Relaxed structures: amorphous SiO2/HfO2 with an oxide layer of 75% Ra and 25% Ce

Each slab has the added oxide between SiO2 below and HfO2 above. Learned potentials melted, quenched and relaxed it. DFT then relaxed only its middle, for up to 12 steps.

A slab (Ce2Hf24O106Ra6Si24), relaxed in r2SCAN:
162
Lattice="10.5 0 0 0 10.5 0 0 0 30" pbc="T T F"
O 0.8 4.905 5.333
O 2.121 7.28 5.317
O 3.674 9.359 5.623
O 4.831 1.484 5.727
O 0.813 2.128 5.679
O 10.127 7.461 5.688
O 3.021 3.514 5.794
Si 0.868 6.426 5.901
O 6.137 9.443 5.958
Si 1.425 3.586 6.082
O 0.05 10.174 6.092
Si 4.831 10.38 6.201
Si 3.241 7.932 6.289
Si 4.372 2.923 6.483
O 5.405 4.219 6.467
O 4.287 6.705 6.474
Si 9.913 8.779 6.642
O 6.742 6.724 6.71
Si 0.687 0.964 6.829
O 8.355 8.876 6.872
Si 6.857 8.357 6.954
Si 5.452 5.758 7.08
O 1.055 6.288 7.52
O 2.126 0.716 7.571
O 1.073 3.748 7.657
O 2.691 8.242 7.807
O 4.603 10.493 7.793
O 4.023 2.496 8.026
O 10.264 1.556 8.052
O 0.096 8.623 8.104
Si 3.498 0.993 8.424
Si 1.317 7.613 8.41
O 6.269 8.581 8.44
O 5.309 5.519 8.687
Si 0.381 2.865 8.812
O 6.535 3.171 9.507
O 6.025 0.525 9.625
O 9.954 3.966 9.708
Si 6.198 4.762 9.844
O 3.208 0.479 9.901
Si 6.017 9.375 9.852
O 1.384 2.303 9.98
O 7.678 5.419 9.954
O 1.45 7.584 10.017
O 8.425 1.203 10.25
Si 6.843 1.751 10.236
O 9.941 9.316 10.319
Si 9.092 5.073 10.66
O 9.784 6.583 10.761
O 4.944 8.76 10.8
O 7.446 9.287 10.762
Si 2.3 1.277 10.929
Si 0.119 7.945 10.88
Si 8.735 10.233 10.888
O 5.445 4.964 11.265
O 1.248 0.401 11.831
O 6.433 1.949 11.769
O 3.157 2.099 11.948
O 9.094 4.568 12.163
Ra 1.152 3.672 12.444
O 0.494 8.414 12.432
O 9.204 10.412 12.466
O 3.183 5.15 12.729
Si 4.771 5.009 12.761
Si 0.27 10.044 12.819
Ra 6.052 8.83 13.157
Si 6.458 2.411 13.303
O 5.374 3.655 13.555
O 7.941 2.951 13.676
O 5.256 6.218 13.76
Si 8.667 4.465 13.995
O 7.806 5.867 14.005
O 6.013 1.158 14.188
Ra 2.044 7.007 14.347
O 0.632 10.346 14.343
Ra 3.372 1.261 14.44
O 10.273 4.645 14.38
O 3.857 8.836 14.713
O 1.935 3.547 15.551
O 8.409 4.173 15.748
Ce 6.479 5.812 15.653
O 6.385 8.148 15.903
O 8.94 9.338 15.95
Hf 10.445 3.941 16.325
Hf 0.182 10.302 16.449
Ra 7.348 1.43 16.526
O 10.386 1.869 16.599
Hf 3.853 9.015 16.632
O 1.853 9.178 16.551
O 4.607 0.264 16.685
O 4.452 5.99 16.697
Si 7.782 8.459 16.724
O 4.6 2.98 16.914
Hf 3.114 4.32 16.935
O 1.29 5.582 16.912
O 8.223 6.918 17.031
O 7.37 9.371 17.978
O 9.859 4.721 18.238
O 6.47 5.013 18.219
Hf 4.198 1.508 18.309
O 10.226 10.046 18.38
O 2.466 3.072 18.477
O 4.236 8.212 18.59
O 2.818 0.166 18.696
O 3.058 5.552 18.788
Hf 5.031 6.334 18.837
O 8.139 2.537 18.938
Hf 8.213 5.863 18.911
Hf 0.93 6.037 18.906
O 6.021 0.896 18.98
O 9.685 7.129 19.468
O 6.656 7.35 19.546
O 1.531 7.844 19.612
Ra 0.041 2.146 19.736
Hf 6.566 9.462 19.808
Hf 10.162 9.007 20.035
Hf 2.942 9.254 20.033
O 4.438 2.541 20.091
Ce 6.647 3.071 20.053
Hf 3.138 4.044 20.195
O 1.251 4.839 20.526
O 8.068 4.849 20.601
O 4.816 5.149 20.557
O 8.349 9.986 20.583
O 4.756 9.888 20.686
O 1.199 10.194 20.704
O 3.012 3.638 22.264
O 6.51 3.64 22.266
O 10.011 3.634 22.268
O 3.012 8.886 22.28
O 6.51 8.887 22.28
O 10.011 8.883 22.278
O 3.012 0.912 22.467
O 6.515 0.912 22.469
O 10.012 0.907 22.472
O 3.011 6.164 22.464
O 6.517 6.164 22.469
O 10.014 6.162 22.465
Hf 1.262 5.05 22.75
Hf 4.763 5.052 22.75
Hf 8.264 5.05 22.753
Hf 1.264 10.298 22.763
Hf 4.762 10.299 22.763
Hf 8.261 10.297 22.765
Hf 3.013 2.389 23.849
Hf 6.513 2.388 23.85
Hf 10.013 2.384 23.852
Hf 3.013 7.631 23.859
Hf 6.514 7.633 23.861
Hf 10.014 7.63 23.859
O 1.265 3.679 24.22
O 4.759 3.68 24.22
O 8.258 3.677 24.222
O 1.263 8.925 24.235
O 4.761 8.925 24.235
O 8.258 8.924 24.236
O 1.263 1.24 24.281
O 4.763 1.241 24.28
O 8.263 1.239 24.285
O 1.262 6.484 24.28
O 4.763 6.485 24.279
O 8.268 6.484 24.283

A slab (Ce2Hf24O106Ra6Si24), relaxed in r2SCAN:
162
Lattice="10.5 0 0 0 10.5 0 0 0 30" pbc="T T F"
O 8.537 1.519 5.253
O 7.627 9.33 5.289
O 7.318 6.586 5.355
O 8.149 4.062 5.528
O 9.685 7.836 5.485
O 0.241 3.421 5.596
O 1.026 5.926 5.759
Si 9.214 2.897 5.912
O 5.529 4.662 5.9
Si 8.112 7.9 5.919
Si 7.677 0.293 5.984
O 2.837 4.144 6.147
Si 7.079 5.138 6.089
Si 0.442 7.311 6.338
O 6.146 0.677 6.417
Si 1.261 4.443 6.397
O 1.574 8.473 6.604
Si 4.309 4.074 6.825
O 4.557 2.524 7.138
O 8.451 0.153 7.401
O 9.367 2.627 7.51
O 7.882 7.853 7.54
Si 5.653 1.527 7.736
O 7.405 5.312 7.681
O 10.353 6.924 7.789
O 3.285 7.091 7.901
O 0.984 4.418 8.017
Si 2.449 8.462 7.987
Si 8.473 1.536 8.27
O 7.002 2.208 8.34
O 4.376 4.827 8.26
O 3.362 9.729 8.335
Si 7.291 6.694 8.529
O 5.745 7.101 8.678
Si 4.351 6.326 8.836
O 5.226 0.708 9.033
O 1.356 8.595 9.168
O 0.836 2.023 9.333
Si 0.759 3.576 9.366
Si 0.26 7.431 9.379
Si 4.254 10.106 9.58
O 8.77 1.34 9.853
O 9.864 4.25 10.015
O 7.929 6.193 9.964
O 3.727 6.156 10.333
O 1.058 6.36 10.274
O 4.869 8.775 10.313
O 1.998 4.03 10.395
O 9.669 8.049 10.448
O 7.412 3.618 10.59
Si 8.513 4.828 10.659
Si 2.314 5.539 10.887
O 3.608 0.099 11.028
Si 7.947 2.143 10.992
O 6.706 1.23 11.518
Ra 1.331 1.466 11.786
Si 4.284 9.258 11.777
O 8.375 9.784 11.854
Si 9.608 8.669 11.975
O 9.005 2.362 12.258
O 8.721 4.983 12.306
O 0.651 9.227 12.274
O 2.33 5.544 12.5
O 3.246 8.24 12.459
Si 7.03 10.45 12.459
O 5.664 9.519 12.624
Si 9.354 3.732 13.163
O 0.445 3.855 13.243
O 9.173 7.932 13.336
Si 1.98 8.978 13.301
O 2.902 3.051 13.373
Si 2.012 4.34 13.581
O 2.65 10.381 13.619
O 7.183 0.484 13.964
O 1.46 8.055 14.501
O 8.773 3.303 14.627
Ra 6.157 7.463 14.712
Ra 4.299 1.463 14.928
O 10.045 0.072 15.094
Hf 8.547 1.284 15.105
O 2.077 4.954 15.068
Hf 9.916 8.417 15.238
O 10.094 6.436 15.516
O 5.445 9.712 15.977
O 8.152 8.558 16.103
Hf 1.514 6.517 16.164
O 3.521 7.215 16.392
O 5.885 5.058 16.565
O 2.905 0.202 16.793
O 7.853 1.132 16.86
Ra 8.618 4.923 17.146
O 0.645 8.333 17.056
Hf 3.973 9.166 17.191
O 5.935 7.808 17.524
Hf 4.792 6.129 17.689
Ra 0.63 0.819 17.799
Ce 7.16 9.531 17.767
O 0.836 5.657 17.865
O 5.118 10.214 18.713
O 3.441 5.078 18.809
O 10.062 3.271 18.858
O 9.308 9.652 18.938
O 3.446 8.094 18.987
O 8.899 6.637 19.255
Ce 0.302 7.765 19.261
Hf 1.243 4.494 19.489
O 5.769 6.159 19.539
O 2.203 2.711 19.72
Ra 5.462 2.876 19.691
O 2.125 10.287 20.044
O 1.743 6.301 20.329
Hf 4.037 9.634 20.286
O 7.898 1.27 20.362
O 7.286 8.566 20.367
O 7.729 4.391 20.457
Hf 9.112 2.946 20.598
Hf 3.78 6.282 20.579
Hf 7.404 6.454 20.572
Hf 8.638 9.923 20.82
O 4.149 1.037 21.167
O 10.443 1.204 21.181
Hf 2.083 1.454 21.153
O 0.028 4.347 21.157
O 10.065 8.376 21.177
O 4.543 4.641 21.29
O 4.662 8.013 21.258
O 1.226 2.846 22.834
O 6.473 2.851 22.813
O 1.224 6.351 22.836
O 6.471 6.355 22.815
O 1.225 9.853 22.835
O 6.471 9.861 22.811
O 9.198 2.848 23.021
O 3.944 2.853 23.017
O 3.942 6.354 23.013
O 9.199 6.351 23.023
O 3.942 9.854 23.015
O 9.198 9.85 23.019
Hf 5.061 1.104 23.296
Hf 10.316 1.099 23.316
Hf 5.06 4.604 23.296
Hf 10.313 4.599 23.318
Hf 5.059 8.106 23.294
Hf 10.314 8.102 23.318
Hf 7.721 2.849 24.402
Hf 2.48 2.85 24.415
Hf 2.481 6.352 24.416
Hf 7.721 6.352 24.402
Hf 2.48 9.852 24.416
Hf 7.722 9.853 24.4
O 1.185 1.103 24.793
O 3.63 1.101 24.833
O 6.429 1.108 24.772
O 8.871 1.098 24.834
O 1.183 4.601 24.792
O 3.628 4.603 24.831
O 6.428 4.606 24.77
O 8.867 4.599 24.834
O 1.185 8.103 24.793
O 3.629 8.102 24.832
O 6.429 8.111 24.765
O 8.869 8.102 24.835

A slab (Ce2Hf24O106Ra6Si24), relaxed in r2SCAN:
162
Lattice="10.5 0 0 0 10.5 0 0 0 30" pbc="T T F"
O 0.289 7.352 5.311
O 8.168 8.371 5.31
O 5.524 9.154 5.441
O 7.539 0.433 5.47
O 8.546 5.795 5.519
O 2.95 8.216 5.516
O 7.878 3.098 5.845
Si 9.219 7.242 5.844
Si 7.068 9.426 5.911
O 3.415 0.221 6.172
O 9.895 1.526 6.238
O 10.325 4.081 6.216
Si 1.636 7.568 6.237
Si 4.06 9.236 6.17
Si 8.265 1.59 6.346
Si 8.732 4.411 6.338
O 1.94 2.366 6.365
Si 0.412 2.685 6.781
O 2.099 6.208 7.01
Si 2.875 1.327 7.215
O 1.203 8.597 7.427
O 9.375 7.399 7.461
O 7.112 9.356 7.543
O 4.313 8.902 7.722
O 7.849 1.303 7.925
O 4.19 2.051 7.861
O 8.316 4.594 7.881
Si 10.303 8.498 8.225
O 9.588 9.929 8.175
O 1.874 0.763 8.405
O 0.317 2.795 8.41
O 5.764 4.244 8.411
O 3.12 4.274 8.435
Si 2.657 5.803 8.485
Si 8.041 10.284 8.511
Si 4.426 3.384 8.764
O 3.954 6.67 8.941
Si 7.245 4.564 9.137
Si 4.194 8.226 9.16
Si 1.013 1.716 9.415
O 1.489 5.801 9.629
O 0.033 8.202 9.765
O 5.617 8.391 9.835
O 7.488 5.994 9.953
O 7.669 9.996 10
O 3.055 8.714 10.214
O 4.506 3.009 10.34
O 0.191 0.812 10.448
O 1.926 2.662 10.392
O 7.42 3.505 10.368
Si 6.584 9.163 10.823
Si 3.289 2.587 11.301
Si 10.272 8.301 11.336
Si 7.898 6.557 11.436
O 8.451 1.476 11.528
O 9.725 3.848 11.523
Ce 1.036 4.958 11.551
O 9.543 6.848 11.619
Si 8.281 3.074 11.708
O 7.25 8.017 11.712
Si 2.738 8.128 11.713
O 5.822 10.254 11.688
Si 9.796 0.641 11.825
O 3.523 1.057 11.804
O 9.423 9.545 11.868
O 2.878 6.559 11.998
O 1.185 8.445 12.092
O 2.901 3.608 12.479
Si 4.519 10.487 12.579
O 7.433 5.679 12.657
O 3.667 9.059 12.719
O 10.412 1.055 13.224
O 7.714 3.181 13.255
O 0.599 5.093 13.762
O 4.891 0.498 14.014
Ra 2.225 1.468 14.282
Hf 7.438 4.818 14.453
Ra 3.335 5.607 14.489
O 5.769 5.373 15.116
Si 0.023 5.289 15.258
O 8.979 5.846 15.365
Ra 8.797 1.298 15.518
Ra 5.368 9.019 15.746
O 2.701 3.365 16.035
O 1.044 6.276 16.044
O 10.415 3.9 16.135
O 3.679 0.306 16.389
O 7.629 3.694 16.352
O 0.834 1.095 16.653
O 6.746 0.288 17.032
Ra 5.116 2.503 17.046
O 2.86 8.261 16.968
Hf 1.36 3.058 17.39
Hf 2.201 10.276 17.439
Ce 8.528 4.915 17.805
Hf 1.568 7.034 17.827
O 0.564 8.867 18.04
O 2.166 4.778 18.334
O 7.228 6.77 18.445
O 2.556 1.672 18.468
O 10.18 6.294 18.696
O 10.023 3.39 18.783
O 6.557 4.393 19.261
O 9.455 0.749 19.508
O 2.535 9.858 19.478
Ra 6.84 10.114 19.453
O 2.749 6.888 19.575
Hf 0.15 9.653 19.829
O 4.782 2.279 20.107
Hf 6.338 6.353 20.09
Hf 2.606 4.888 20.244
O 9.009 8.594 20.239
O 5.085 7.905 20.319
Hf 2.942 1.319 20.41
Hf 10.03 2.326 20.483
O 1.739 3.049 20.562
Hf 9.9 6.841 20.611
Hf 3.203 8.468 20.809
O 8.063 2.657 20.864
Hf 6.21 3.324 20.888
O 4.681 5.074 21.023
O 1.015 8.233 20.981
O 1.01 0.614 21.102
O 0.954 5.519 21.139
O 8.102 5.822 21.059
O 4.301 10.396 21.169
O 2.833 1.643 22.724
O 6.33 1.639 22.722
O 9.833 1.637 22.722
O 2.826 6.891 22.718
O 6.333 6.888 22.72
O 9.835 6.888 22.72
O 2.831 4.364 22.913
O 6.333 4.363 22.914
O 9.832 4.36 22.909
O 2.833 9.616 22.915
O 6.332 9.613 22.912
O 9.833 9.612 22.911
Hf 1.083 0.232 23.205
Hf 4.583 0.233 23.206
Hf 8.083 0.23 23.204
Hf 1.081 5.482 23.202
Hf 4.582 5.48 23.201
Hf 8.084 5.479 23.202
Hf 2.832 2.897 24.306
Hf 6.332 2.895 24.305
Hf 9.832 2.896 24.304
Hf 2.831 8.145 24.302
Hf 6.332 8.145 24.302
Hf 9.832 8.144 24.303
O 1.083 1.605 24.677
O 4.583 1.605 24.679
O 8.082 1.604 24.674
O 1.08 4.046 24.731
O 4.581 4.047 24.731
O 8.084 4.046 24.732
O 1.082 6.854 24.676
O 4.578 6.855 24.669
O 8.084 6.854 24.672
O 1.081 9.296 24.732
O 4.583 9.295 24.731
O 8.081 9.295 24.731

A slab (Ce2Hf24O106Ra6Si24), relaxed in r2SCAN:
162
Lattice="10.5 0 0 0 10.5 0 0 0 30" pbc="T T F"
O 8.62 4.161 5.257
O 5.714 4.137 5.45
O 0.747 5.16 5.415
O 2.702 7.331 5.543
O 5.277 7.773 5.729
O 3.892 2.138 5.877
Si 7.195 4.681 5.928
O 7.341 6.293 5.866
Si 10.064 4.243 6.077
Si 2.022 5.938 6.132
O 3.81 9.864 6.054
O 3.202 4.806 6.166
Si 4.367 3.67 6.3
Si 3.845 8.242 6.297
O 0.061 2.708 6.426
O 7.486 8.92 6.515
Si 6.628 7.547 6.583
O 9.301 0.423 6.696
Si 3.911 0.792 6.835
Si 8.727 9.537 7.347
O 9.757 8.275 7.429
O 7.202 4.192 7.466
O 9.688 4.899 7.528
O 1.394 6.51 7.515
Si 9.943 1.676 7.55
O 2.667 0.768 7.846
O 5.21 1.019 7.831
O 4.679 3.568 7.889
O 3.847 7.892 7.901
O 6.277 7.185 8.15
Si 0.535 7.675 8.235
Si 8.517 4.153 8.385
O 8.979 2.593 8.502
O 1.433 8.998 8.479
O 0.371 0.977 8.682
Si 5.148 2.332 8.818
O 8.257 10.079 8.797
Si 1.675 0.043 8.883
Si 4.896 7.31 9.008
O 2.004 4.273 9.074
O 4.248 5.916 9.57
O 6.514 2.549 9.699
O 8.224 5.005 9.688
O 0.004 7.149 9.687
O 4.037 2.112 9.96
Si 2.903 5.081 9.993
O 4.975 8.222 10.393
O 2.053 0.139 10.472
Ra 8.157 9.013 11.028
O 2.059 6.112 11.098
Si 0.461 6.48 11.069
Si 6.946 2.433 11.275
Si 8.512 4.967 11.267
Si 4.165 2.671 11.441
O 3.45 4.14 11.397
O 10.138 5.156 11.476
O 8.143 3.425 11.709
O 7.051 0.935 11.852
Si 2.559 0.199 11.982
O 7.729 6.143 11.964
Si 4.537 8.264 11.994
O 5.607 3.003 12.091
O 0.175 7.648 12.192
O 3.726 1.343 12.287
O 3.259 9.278 12.324
O 4.175 6.846 12.682
O 5.778 8.939 12.799
O 1.485 0.695 13.088
Hf 2.866 5.248 13.118
O 1.883 3.428 13.499
Ce 5.79 0.544 13.771
Si 0.265 7.403 13.82
O 10.001 2.061 13.923
O 8.623 9.987 13.893
Si 1.154 2.049 13.972
O 1.456 6.305 14.001
Ra 6.654 6.4 14.211
Si 8.883 0.976 14.482
O 9.377 7.065 14.54
O 7.485 1.804 14.591
O 4.035 4.908 14.626
O 0.705 8.715 14.687
O 4.676 2.109 14.995
O 1.537 2.052 15.571
Hf 9.395 8.979 15.719
O 5.543 9.91 15.674
Ra 2.967 7.853 15.845
O 9.351 0.578 16.013
Ce 3.312 3.372 16.037
O 7.65 8.159 16.059
Ra 9.881 3.174 16.767
O 5.416 6.784 16.794
O 2.322 5.347 16.905
Ra 6.425 1.842 17.044
Hf 6.198 8.72 17.193
O 1.921 9.552 17.587
O 3.87 1.823 17.747
O 9.844 8.664 17.662
O 7.33 10.101 18.17
O 4.366 4.2 18.326
O 7.438 4.613 18.319
O 4.518 9.457 18.333
Hf 5.662 5.751 18.45
O 1.048 3.725 18.598
Hf 2.991 0.326 18.68
Hf 2.199 5.513 18.856
Hf 0.605 9.133 19.028
O 6.334 7.53 19.149
O 0.925 0.788 19.196
O 1.03 7.08 19.195
O 8.744 1.924 19.291
O 3.902 6.62 19.341
Hf 7.734 0.236 19.93
O 6.213 1.97 19.886
Ra 8.819 6.946 19.943
Hf 4.454 3.044 20.017
Hf 7.794 3.498 20.007
Hf 1.092 2.562 20.149
Hf 4.551 8.409 20.066
O 2.952 1.727 20.283
O 2.762 9.439 20.331
O 9.432 9.685 20.409
O 2.625 4.257 20.53
O 5.983 4.529 20.525
O 9.54 4.312 20.56
O 6.083 9.725 20.629
O 0.845 3.085 22.178
O 4.343 3.091 22.175
O 7.851 3.085 22.177
O 0.848 8.334 22.186
O 4.347 8.339 22.183
O 7.856 8.334 22.186
O 0.843 0.362 22.381
O 4.345 0.364 22.375
O 7.848 0.361 22.38
O 0.846 5.613 22.378
O 4.348 5.617 22.371
O 7.848 5.614 22.375
Hf 2.597 4.502 22.659
Hf 6.096 4.503 22.658
Hf 9.597 4.5 22.663
Hf 9.597 9.749 22.672
Hf 2.594 9.751 22.668
Hf 6.095 9.752 22.667
Hf 0.844 1.84 23.766
Hf 4.344 1.84 23.76
Hf 7.846 1.837 23.764
Hf 0.847 7.085 23.77
Hf 4.349 7.087 23.765
Hf 7.85 7.084 23.769
O 2.594 3.135 24.134
O 6.093 3.134 24.13
O 9.595 3.134 24.139
O 2.596 8.383 24.142
O 6.098 8.383 24.139
O 9.6 8.381 24.148
O 2.595 0.694 24.19
O 6.093 0.694 24.188
O 9.594 0.692 24.194
O 2.601 5.94 24.187
O 6.097 5.94 24.186
O 9.596 5.939 24.191

A slab (Ce2Hf24O106Ra6Si24), relaxed in r2SCAN:
162
Lattice="10.5 0 0 0 10.5 0 0 0 30" pbc="T T F"
O 6.755 5.609 5.31
O 3.919 6.022 5.3
O 9.316 6.219 5.317
O 10.026 8.776 5.316
O 8.464 3.611 5.484
O 1.366 6.71 5.482
O 8.96 0.891 5.699
Si 8.218 5.173 5.883
Si 10.4 7.28 5.884
O 2.693 2.35 5.997
Si 5.292 5.45 5.983
O 5.055 3.831 6.051
O 0.951 0.298 6.164
Si 9.948 10.167 6.167
Si 2.692 6.386 6.334
Si 8.991 2.382 6.403
O 4.995 1.237 6.691
Si 4.161 2.634 6.668
O 0.071 2.704 6.676
Si 1.38 1.749 6.762
O 3.12 7.67 7.228
O 5.299 9.043 7.302
O 2.547 5.173 7.427
O 5.401 6.365 7.35
O 8.339 5.241 7.502
O 10.437 7.407 7.515
O 9.418 9.768 7.665
Si 5.199 0.071 7.817
O 8.08 2.36 7.757
Si 4.609 7.704 7.885
O 3.86 3.095 8.191
O 1.715 1.569 8.326
O 6.625 0.3 8.525
Si 9.597 8.398 8.515
O 3.906 0.121 8.796
Si 3.162 4.442 8.755
O 8.208 7.57 8.784
Si 8.342 5.941 8.943
Si 7.507 1.559 9.034
Si 2.867 1.213 9.345
O 4.338 5.228 9.486
O 4.444 7.774 9.502
O 6.962 5.394 9.63
O 8.751 1.079 9.948
O 2.097 4.085 9.894
O 10.375 8.776 9.883
O 6.494 2.419 9.959
O 9.517 5.623 10.033
Si 4.234 6.497 10.488
O 2.15 0.811 10.665
Si 6.76 5.552 11.232
O 2.817 6.311 11.242
Si 2.09 4.812 11.403
Si 10.241 8.859 11.509
Si 8.881 0.915 11.56
Si 6.341 2.551 11.585
O 5.418 6.438 11.566
O 0.607 5.035 11.802
Si 9.618 5.852 11.796
O 7.956 6.461 11.751
O 6.565 4.108 11.945
O 8.938 9.805 11.879
O 10.355 1.495 11.994
O 4.853 2.067 12.024
Si 1.32 0.779 12.058
O 10.222 7.409 12.144
O 7.573 1.633 12.205
O 1.008 9.673 12.196
O 2.974 3.868 12.367
O 2.376 1.402 13.078
Si 3.626 2.542 13.088
O 9.241 5.148 13.245
Ra 7.358 7.726 14.21
Ra 2.562 8.16 14.418
O 4.192 2.602 14.54
Hf 10.308 5.346 14.947
O 1.664 5.803 14.929
O 5.367 9.146 15.151
O 9.413 6.945 15.717
Ce 4.837 0.638 15.842
O 6.212 6.343 16.105
O 6.802 1.337 16.181
O 10.018 3.942 16.193
O 2.881 0.082 16.287
O 3.588 7.74 16.691
O 1.002 8.703 16.714
O 9.23 10.212 16.718
Ra 7.381 3.941 17.007
Hf 5.593 7.883 17.137
Hf 9.607 8.279 17.225
Ra 0.546 1.693 17.373
O 7.544 8.508 17.515
Ra 2.552 5.342 17.578
Hf 7.556 0.22 17.698
Hf 2.595 9.072 17.778
O 5.358 10.056 17.763
O 8.663 1.659 18.57
O 5.781 2.283 18.826
O 5.002 7.278 18.942
O 9.962 7.466 18.969
O 2.217 7.532 19.071
O 2.963 10.403 19.286
O 0.176 0.251 19.46
O 0.663 3.908 19.629
O 3.812 4.019 19.585
O 7.621 4.669 19.649
O 7.293 10.21 19.768
Ce 5.05 0.43 20.021
Hf 5.841 3.68 20.316
Hf 8.877 0.753 20.514
Ra 7.455 7.415 20.495
Hf 9.285 3.903 20.632
Hf 0.693 7.385 20.61
Hf 3.79 7.299 20.672
Hf 1.539 0.105 20.883
O 7.721 2.445 20.884
Hf 2.332 3.854 20.863
O 2.363 1.893 21.002
O 2.202 5.946 21.024
O 5.122 5.681 21.217
O 9.968 5.735 21.246
O 2.192 8.724 21.2
O 4.971 8.986 21.169
O 10.205 2.117 21.299
O 5.052 2.156 21.306
O 10.148 9.161 21.273
O 3.572 0.371 22.867
O 8.822 0.376 22.865
O 3.575 3.872 22.868
O 8.825 3.877 22.866
O 3.577 7.377 22.87
O 8.829 7.369 22.868
O 0.847 0.371 23.061
O 6.096 0.372 23.064
O 0.85 3.872 23.063
O 6.1 3.873 23.062
O 0.855 7.371 23.061
O 6.102 7.37 23.063
Hf 10.233 2.122 23.348
Hf 10.235 9.12 23.348
Hf 4.982 2.123 23.351
Hf 4.986 5.621 23.352
Hf 10.235 5.622 23.352
Hf 4.983 9.12 23.352
Hf 2.318 0.37 24.45
Hf 7.567 0.372 24.449
Hf 2.318 3.869 24.451
Hf 7.57 3.872 24.451
Hf 2.321 7.37 24.453
Hf 7.572 7.371 24.451
O 3.609 2.121 24.82
O 8.86 2.124 24.817
O 3.612 5.619 24.821
O 8.863 5.622 24.823
O 3.612 9.123 24.825
O 8.862 9.124 24.816
O 1.169 2.119 24.877
O 6.419 2.123 24.878
O 1.171 5.622 24.881
O 6.423 5.621 24.88
O 1.17 9.12 24.877
O 6.421 9.12 24.878

A slab (Ce2Hf24O106Ra6Si24), relaxed in r2SCAN:
162
Lattice="10.5 0 0 0 10.5 0 0 0 30" pbc="T T F"
O 10.09 9.16 5.196
O 9.346 1.275 5.28
O 10.116 6.56 5.266
O 9.196 4.045 5.412
O 2.081 8.043 5.505
Si 0.441 7.893 5.777
O 7.469 5.895 5.946
Si 9.2 10.285 5.972
Si 9.087 5.543 6.057
O 4.703 9.292 6.096
O 7.614 9.796 6.068
Si 9.341 2.633 6.201
O 5.853 1.203 6.262
O 4.55 5.86 6.253
Si 3.198 8.731 6.578
Si 6.062 10.117 6.607
O 5.995 3.833 6.723
Si 6.083 5.442 6.719
O 0.166 2.857 7.103
Si 6.465 2.39 7.205
O 8.076 2.392 7.181
O 2.293 9.936 7.172
O 0.282 7.858 7.419
O 10.027 10.475 7.377
O 1.754 5.787 7.52
Si 3.392 6.002 7.454
O 9.614 5.577 7.634
O 3.493 7.612 7.73
Si 1.002 10.329 8.072
O 6.267 6.156 8.162
Si 0.398 6.431 8.229
O 6.15 9.936 8.224
O 3.85 4.76 8.424
Si 0.568 2.601 8.645
O 1.461 1.271 8.653
O 6.029 2.026 8.723
Si 5.147 5.47 9.291
Si 6.348 0.581 9.374
O 1.301 3.8 9.386
O 9.735 2.277 9.476
O 0.87 9.453 9.456
O 0.505 6.222 9.828
O 7.857 0.543 9.958
O 4.591 6.711 10.167
O 5.72 4.337 10.258
Si 8.721 1.776 10.569
Si 1.016 4.824 10.609
O 5.423 0.534 10.67
Si 1.673 9.456 10.846
O 2.862 0.048 10.876
O 7.801 3.007 10.993
O 2.36 8 11.066
O 2.481 5.004 11.328
Si 3.892 7.512 11.372
Si 6.714 4.05 11.5
Si 4.288 10.421 11.63
O 10.476 4.305 11.704
O 4.756 8.835 11.688
O 9.405 1.198 11.907
O 7.271 5.502 11.941
O 0.708 9.766 12.13
O 3.827 6.66 12.745
O 6.046 3.342 12.808
Si 10.422 0.484 12.944
Si 2.883 5.335 12.883
O 4.392 0.48 13.096
Si 7.476 6.055 13.475
O 0.869 1.587 13.629
O 7.672 7.625 13.601
Ra 6.909 10.114 13.575
O 3.797 4.234 13.653
O 1.547 5.519 13.722
Ce 10.449 3.791 13.894
O 9.529 10.209 14.041
Si 5.351 4.063 14.108
O 8.815 5.328 14.063
Ra 10.436 7.612 14.116
O 6.18 5.462 14.329
O 8.999 2.432 14.876
Ra 2.959 0.871 15.227
O 5.433 3.238 15.481
O 0.359 4.511 15.927
O 1.005 9.74 16.024
Ce 9.562 0.824 16.181
O 7.267 10.092 16.48
O 2.739 3.111 16.682
Ra 8.12 4.438 16.672
O 9.539 7.487 16.809
Hf 1.819 4.785 17.235
O 1.843 6.823 17.158
Hf 4.624 3.124 17.411
O 4.009 5.239 17.428
Hf 0.728 8.423 17.445
O 9.825 2.292 17.548
O 6.789 6.77 17.458
Hf 7.91 8.477 17.464
O 4.22 1.112 17.571
O 6.535 2.224 17.877
O 4.929 8.864 17.924
O 9.607 9.821 17.927
Hf 4.959 6.902 18.131
Hf 5.846 0.169 18.199
O 1.049 4.125 19.019
O 8.21 3.921 19.331
O 1.135 8.927 19.306
O 7.596 9.159 19.273
O 4.817 3.573 19.416
Hf 9.898 2.746 19.577
O 0.429 1.056 19.94
Hf 6.724 2.622 19.933
O 5.701 0.837 20.019
O 5.397 6.411 19.951
Hf 9.514 10.176 19.977
O 8.396 1.379 20.111
O 0.139 6.383 20.579
Ra 3.078 0.936 20.838
O 2.778 6.228 20.777
Ra 8.074 6.291 20.812
Hf 1.265 4.832 20.976
Hf 4.52 4.926 20.99
Hf 1.398 7.942 20.989
O 10.166 3.654 21.402
O 2.954 3.7 21.497
O 6.297 3.916 21.483
O 10.034 8.91 21.454
O 2.938 8.955 21.58
O 1.201 5.106 23.151
O 4.716 5.103 23.153
O 8.205 5.109 23.154
O 1.206 10.359 23.154
O 4.717 10.353 23.158
O 8.217 10.358 23.156
O 1.206 2.583 23.345
O 4.709 2.577 23.342
O 8.207 2.582 23.346
O 1.212 7.833 23.34
O 4.714 7.83 23.346
O 8.213 7.831 23.351
Hf 2.958 3.696 23.632
Hf 6.458 3.7 23.637
Hf 9.955 3.701 23.635
Hf 2.962 8.949 23.637
Hf 6.465 8.949 23.64
Hf 9.962 8.953 23.638
Hf 1.207 1.116 24.736
Hf 4.71 1.115 24.737
Hf 8.209 1.115 24.737
Hf 1.208 6.366 24.731
Hf 4.711 6.363 24.734
Hf 8.211 6.363 24.738
O 2.959 5.073 25.096
O 6.46 5.074 25.11
O 9.956 5.075 25.106
O 2.959 10.324 25.105
O 6.466 10.325 25.109
O 9.962 10.325 25.111
O 2.958 2.265 25.162
O 6.455 2.266 25.166
O 9.957 2.267 25.164
O 2.959 7.513 25.162
O 6.459 7.515 25.168
O 9.965 7.516 25.164
